RaHg2P2 (P-3m1)

RaHg2P2 was derived from RaCd2P2 (P-3m1; itself a constructed crystal) by replacing Cd by Hg.

Structure relaxed by r2SCAN in the program VASP. Relaxed separately: PBEsol (VASP), the machine-learned potential PET-MAD-S 1.6 and TM (VASP).

Computing times, on virtual CPUs of a shared Intel Xeon server
Method | k-points | One run
r2SCAN (VASP) | 9×9×5 | 2.7 min on 2 CPUs
PBEsol (VASP) | 9×9×5 | 62 s on 1 CPU
r2SCAN+rVV10 (VASP) | 9×9×5 | 15 min on 1 CPU
TM (VASP) | 9×9×5 | 2.8 min on 2 CPUs
HSE06 (VASP) | 10×10×6 | 20 min on 16 CPUs
PET-MAD-S 1.6 | n/a | under 1 s on 1 CPU
One run is the wall time to compute the 5-atom cell from scratch, at fixed geometry with those k-points, plus any analysis of its bands, orbitals and charges, which differs between methods. HSE06 (VASP) takes its exact exchange from every second k-point along each axis.

The formation energy's elemental references include orthorhombic P. TM is Tao and Mo's meta-GGA, which comes from an expansion of the density matrix. The density of states is a broadened average over interpolated bands, and can be 20% or more from the value at the Fermi level itself.

Trigonal, P-3m1 (No. 164), with a = 4.471 Å, c = 7.805 Å
P 2d (2/3, 1/3, 0.275)
Hg 2d (1/3, 2/3, 0.352)
Ra 1a (0, 0, 0)

At 0 K, PET-MAD-S 1.6 finds it unstable against strain.

Property | r2SCAN | PBEsol | PET-MAD-S 1.6 | TM
Formation energy (eV/atom) | −0.403 | −0.368 | −0.323 | −0.331
Volume per atom (Å³) | 27.02 | 25.93 | 27.45 | 26.16
Density of states at E_F (states/eV per atom) | 0.06 | 0.07 | n/a | 0.07

It has no band gap in r2SCAN, and the states at the Fermi level are mainly P p and Hg d. It has none in HSE06 either.